Relaxed structures from a DFT study of H2S adsorbed on bare Cu(110)

They can include metastable forms and reference structures, such as a clean host or a free molecule. Learned potentials proposed many of the starting structures, and made any amorphous part.

A slab (Cu72H2S), relaxed in r2SCAN+rVV10 with the first 24 atoms held:
75
Lattice="10.07 0 0 0 10.6809 0 0 0 23" pbc="T T F"
Cu 1.259 1.78 5
Cu 3.776 1.78 5
Cu 6.294 1.78 5
Cu 8.811 1.78 5
Cu 1.259 5.34 5
Cu 3.776 5.34 5
Cu 6.294 5.34 5
Cu 8.811 5.34 5
Cu 1.259 8.901 5
Cu 3.776 8.901 5
Cu 6.294 8.901 5
Cu 8.811 8.901 5
Cu 0 0 6.259
Cu 2.518 0 6.259
Cu 5.035 0 6.259
Cu 7.553 0 6.259
Cu 0 3.56 6.259
Cu 2.518 3.56 6.259
Cu 5.035 3.56 6.259
Cu 7.553 3.56 6.259
Cu 0 7.121 6.259
Cu 2.518 7.121 6.259
Cu 5.035 7.121 6.259
Cu 7.553 7.121 6.259
Cu 1.261 1.777 7.506
Cu 3.774 1.778 7.504
Cu 6.294 1.78 7.51
Cu 8.812 1.779 7.511
Cu 1.258 5.34 7.507
Cu 3.778 5.34 7.508
Cu 6.295 5.34 7.508
Cu 8.811 5.34 7.508
Cu 1.261 8.904 7.504
Cu 3.774 8.903 7.504
Cu 6.294 8.902 7.511
Cu 8.812 8.902 7.51
Cu 0.003 0 8.757
Cu 2.518 0 8.807
Cu 5.032 0.001 8.754
Cu 7.553 0.001 8.759
Cu -0.001 3.561 8.756
Cu 2.517 3.562 8.754
Cu 5.037 3.562 8.755
Cu 7.553 3.562 8.759
Cu 2.517 7.119 8.754
Cu 5.038 7.118 8.754
Cu 7.553 7.119 8.758
Cu 10.068 7.12 8.755
Cu 1.259 1.781 10.06
Cu 3.778 1.784 10.054
Cu 6.297 1.788 10.064
Cu 8.808 1.787 10.064
Cu 1.256 5.342 10.061
Cu 3.779 5.342 10.062
Cu 6.296 5.341 10.065
Cu 8.812 5.34 10.066
Cu 1.258 8.899 10.054
Cu 3.78 8.896 10.052
Cu 6.298 8.893 10.063
Cu 8.808 8.895 10.062
Cu 7.551 0 11.202
Cu 10.048 0.001 11.177
Cu 0.003 3.56 11.199
Cu 2.518 3.568 11.189
Cu 5.033 3.562 11.198
Cu 7.552 3.564 11.204
Cu 0.002 7.122 11.197
Cu 2.518 7.118 11.19
Cu 5.035 7.121 11.197
Cu 7.553 7.117 11.203
Cu 5.06 10.679 11.169
Cu 2.522 10.673 11.274
S 2.587 0.039 13.566
H 3.179 1.234 13.763
H 3.72 10.044 13.85

A slab (Cu72H2S), relaxed in r2SCAN+rVV10 with the first 24 atoms held:
75
Lattice="10.07 0 0 0 10.6809 0 0 0 23" pbc="T T F"
Cu 1.259 1.78 5
Cu 3.776 1.78 5
Cu 6.294 1.78 5
Cu 8.811 1.78 5
Cu 1.259 5.34 5
Cu 3.776 5.34 5
Cu 6.294 5.34 5
Cu 8.811 5.34 5
Cu 1.259 8.901 5
Cu 3.776 8.901 5
Cu 6.294 8.901 5
Cu 8.811 8.901 5
Cu 0 0 6.259
Cu 2.518 0 6.259
Cu 5.035 0 6.259
Cu 7.553 0 6.259
Cu 0 3.56 6.259
Cu 2.518 3.56 6.259
Cu 5.035 3.56 6.259
Cu 7.553 3.56 6.259
Cu 0 7.121 6.259
Cu 2.518 7.121 6.259
Cu 5.035 7.121 6.259
Cu 7.553 7.121 6.259
Cu 1.259 1.778 7.51
Cu 3.777 1.778 7.51
Cu 6.296 1.777 7.503
Cu 8.809 1.777 7.504
Cu 1.26 5.341 7.507
Cu 3.776 5.34 7.508
Cu 6.293 5.34 7.508
Cu 8.812 5.34 7.508
Cu 1.259 8.901 7.51
Cu 3.777 8.901 7.511
Cu 6.296 8.904 7.506
Cu 8.809 8.903 7.504
Cu 5.038 -0.001 8.756
Cu 7.553 -0.001 8.809
Cu 10.067 -0.001 8.754
Cu 0.002 3.561 8.755
Cu 2.517 3.561 8.757
Cu 5.033 3.561 8.755
Cu 7.552 3.561 8.754
Cu 0.002 7.118 8.756
Cu 2.518 7.119 8.759
Cu 5.034 7.119 8.757
Cu 7.552 7.12 8.753
Cu 2.518 10.68 8.76
Cu 1.263 1.788 10.062
Cu 3.771 1.787 10.061
Cu 6.292 1.781 10.053
Cu 8.813 1.783 10.054
Cu 1.26 5.34 10.065
Cu 3.775 5.34 10.065
Cu 6.29 5.337 10.061
Cu 8.815 5.337 10.06
Cu 1.262 8.893 10.066
Cu 3.773 8.893 10.067
Cu 6.292 8.9 10.058
Cu 8.813 8.897 10.053
Cu 0.021 0.003 11.171
Cu 2.515 0.001 11.202
Cu 5.01 0.004 11.175
Cu -0.001 3.558 11.197
Cu 2.517 3.563 11.203
Cu 5.035 3.558 11.197
Cu 7.553 3.561 11.19
Cu 2.518 7.116 11.205
Cu 5.039 7.118 11.199
Cu 7.552 7.107 11.186
Cu 10.067 7.118 11.197
Cu 7.555 0.013 11.28
H 7.111 9.161 13.594
S 7.483 10.457 13.56
H 8.758 10.155 13.89

A slab (Cu72H2S), relaxed in rev-vdW-DF2 with the first 24 atoms held:
75
Lattice="10.204 0 0 0 10.8229 0 0 0 23.3059" pbc="T T F"
Cu 1.276 1.804 5.066
Cu 3.826 1.804 5.066
Cu 6.378 1.804 5.066
Cu 8.928 1.804 5.066
Cu 1.276 5.411 5.066
Cu 3.826 5.411 5.066
Cu 6.378 5.411 5.066
Cu 8.928 5.411 5.066
Cu 1.276 9.019 5.066
Cu 3.826 9.019 5.066
Cu 6.378 9.019 5.066
Cu 8.928 9.019 5.066
Cu 0 0 6.342
Cu 2.551 0 6.342
Cu 5.102 0 6.342
Cu 7.653 0 6.342
Cu 0 3.607 6.342
Cu 2.551 3.607 6.342
Cu 5.102 3.607 6.342
Cu 7.653 3.607 6.342
Cu 0 7.216 6.342
Cu 2.551 7.216 6.342
Cu 5.102 7.216 6.342
Cu 7.653 7.216 6.342
Cu 1.276 1.804 7.611
Cu 3.827 1.804 7.612
Cu 6.38 1.801 7.607
Cu 8.926 1.801 7.606
Cu 1.277 5.412 7.609
Cu 3.826 5.412 7.609
Cu 6.376 5.412 7.609
Cu 8.93 5.412 7.609
Cu 1.276 9.021 7.611
Cu 3.827 9.021 7.611
Cu 6.381 9.023 7.605
Cu 8.926 9.022 7.605
Cu 2.551 0.001 8.873
Cu 5.105 0.001 8.868
Cu 7.654 0.001 8.924
Cu 10.201 0.001 8.866
Cu 0.002 3.61 8.87
Cu 2.551 3.61 8.873
Cu 5.101 3.61 8.87
Cu 7.653 3.609 8.867
Cu 0.002 7.215 8.869
Cu 2.551 7.213 8.871
Cu 5.101 7.215 8.869
Cu 7.653 7.214 8.868
Cu 1.279 1.813 10.196
Cu 3.823 1.813 10.197
Cu 6.376 1.804 10.19
Cu 8.93 1.807 10.186
Cu 1.277 5.412 10.197
Cu 3.826 5.412 10.197
Cu 6.374 5.415 10.193
Cu 8.932 5.416 10.192
Cu 1.281 9.011 10.193
Cu 3.821 9.011 10.192
Cu 6.376 9.019 10.185
Cu 8.931 9.017 10.187
Cu 5.107 3.609 11.349
Cu 7.653 3.62 11.336
Cu 10.201 3.61 11.347
Cu -0.001 7.218 11.347
Cu 5.103 7.218 11.347
Cu 7.653 7.216 11.34
Cu 0.025 10.82 11.315
Cu 5.075 10.82 11.32
Cu 2.549 0 11.35
Cu 2.551 3.613 11.354
Cu 2.551 7.211 11.353
Cu 7.657 10.809 11.426
S 7.565 0.253 13.732
H 7.33 1.593 13.729
H 8.87 0.432 14.082

A slab (Cu72H2S), relaxed in vdW-DF2 with the first 24 atoms held:
75
Lattice="10.6168 0 0 0 11.2608 0 0 0 24.2489" pbc="T T F"
Cu 1.327 1.877 5.271
Cu 3.981 1.877 5.271
Cu 6.636 1.877 5.271
Cu 9.289 1.877 5.271
Cu 1.327 5.63 5.271
Cu 3.981 5.63 5.271
Cu 6.636 5.63 5.271
Cu 9.289 5.63 5.271
Cu 1.327 9.384 5.271
Cu 3.981 9.384 5.271
Cu 6.636 9.384 5.271
Cu 9.289 9.384 5.271
Cu 0 0 6.599
Cu 2.655 0 6.599
Cu 5.308 0 6.599
Cu 7.963 0 6.599
Cu 0 3.753 6.599
Cu 2.655 3.753 6.599
Cu 5.308 3.753 6.599
Cu 7.963 3.753 6.599
Cu 0 7.508 6.599
Cu 2.655 7.508 6.599
Cu 5.308 7.508 6.599
Cu 7.963 7.508 6.599
Cu 1.327 1.878 7.925
Cu 3.981 1.878 7.926
Cu 6.64 1.873 7.922
Cu 9.285 1.873 7.921
Cu 1.327 5.631 7.923
Cu 3.981 5.631 7.924
Cu 6.634 5.63 7.924
Cu 9.291 5.63 7.924
Cu 1.327 9.384 7.925
Cu 3.981 9.384 7.925
Cu 6.64 9.388 7.92
Cu 9.285 9.388 7.921
Cu 2.654 0.001 9.219
Cu 5.311 0 9.21
Cu 10.614 0.001 9.209
Cu 0 3.756 9.219
Cu 2.654 3.759 9.222
Cu 5.308 3.755 9.22
Cu 7.962 3.755 9.217
Cu 0 7.507 9.219
Cu 2.654 7.502 9.221
Cu 5.308 7.507 9.219
Cu 7.962 7.506 9.218
Cu 7.963 0 9.29
Cu 1.333 1.891 10.623
Cu 3.974 1.891 10.623
Cu 6.633 1.871 10.622
Cu 9.29 1.873 10.619
Cu 1.325 5.63 10.629
Cu 3.982 5.63 10.629
Cu 6.633 5.632 10.626
Cu 9.29 5.632 10.625
Cu 1.334 9.369 10.62
Cu 3.972 9.37 10.619
Cu 6.633 9.389 10.619
Cu 9.29 9.389 10.622
Cu 0.041 11.259 11.745
Cu 5.263 11.259 11.748
Cu 2.651 0 11.786
Cu 2.653 3.763 11.795
Cu 5.313 3.752 11.789
Cu 7.961 3.756 11.778
Cu 10.611 3.752 11.787
Cu 2.653 7.498 11.794
Cu 5.311 7.51 11.786
Cu 7.962 7.51 11.78
Cu 10.613 7.51 11.787
Cu 7.964 11.255 11.878
S 7.872 0.074 14.36
H 7.43 1.345 14.496
H 9.142 0.418 14.681

A slab (Cu72H2S), relaxed in RPBE with the first 24 atoms held:
75
Lattice="10.3882 0 0 0 11.0184 0 0 0 23.7268" pbc="T T F"
Cu 1.299 1.836 5.158
Cu 3.895 1.836 5.158
Cu 6.493 1.836 5.158
Cu 9.089 1.836 5.158
Cu 1.299 5.509 5.158
Cu 3.895 5.509 5.158
Cu 6.493 5.509 5.158
Cu 9.089 5.509 5.158
Cu 1.299 9.182 5.158
Cu 3.895 9.182 5.158
Cu 6.493 9.182 5.158
Cu 9.089 9.182 5.158
Cu 0 0 6.457
Cu 2.598 0 6.457
Cu 5.194 0 6.457
Cu 7.792 0 6.457
Cu 0 3.672 6.457
Cu 2.598 3.672 6.457
Cu 5.194 3.672 6.457
Cu 7.792 3.672 6.457
Cu 0 7.346 6.457
Cu 2.598 7.346 6.457
Cu 5.194 7.346 6.457
Cu 7.792 7.346 6.457
Cu 1.299 1.836 7.741
Cu 3.896 1.836 7.742
Cu 6.496 1.832 7.74
Cu 9.086 1.832 7.739
Cu 1.299 5.509 7.74
Cu 3.896 5.509 7.74
Cu 6.492 5.509 7.74
Cu 9.091 5.509 7.74
Cu 1.299 9.182 7.742
Cu 3.896 9.183 7.741
Cu 6.496 9.187 7.739
Cu 9.086 9.186 7.739
Cu 2.597 0.001 9.028
Cu 5.196 0 9.023
Cu 10.386 0.001 9.021
Cu 0 3.673 9.025
Cu 2.597 3.676 9.027
Cu 5.194 3.673 9.026
Cu 7.791 3.672 9.024
Cu 0.001 7.345 9.025
Cu 2.597 7.343 9.027
Cu 5.194 7.346 9.025
Cu 7.791 7.346 9.024
Cu 7.792 0 9.094
Cu 1.302 1.847 10.371
Cu 3.891 1.846 10.371
Cu 6.494 1.834 10.376
Cu 9.089 1.836 10.372
Cu 1.299 5.509 10.374
Cu 3.896 5.509 10.375
Cu 6.49 5.51 10.369
Cu 9.092 5.511 10.369
Cu 1.303 9.172 10.371
Cu 3.891 9.173 10.37
Cu 6.493 9.184 10.37
Cu 9.09 9.182 10.371
Cu 0.029 -0.001 11.504
Cu 2.595 0 11.537
Cu 5.164 0.001 11.509
Cu 2.596 3.679 11.543
Cu 5.197 3.674 11.538
Cu 7.791 3.682 11.529
Cu 10.385 3.675 11.538
Cu 2.597 7.34 11.543
Cu 5.196 7.345 11.537
Cu 7.791 7.341 11.53
Cu 10.387 7.344 11.537
Cu 7.794 11.012 11.652
S 7.729 0.005 14.054
H 8.222 1.244 14.297
H 8.903 10.433 14.396
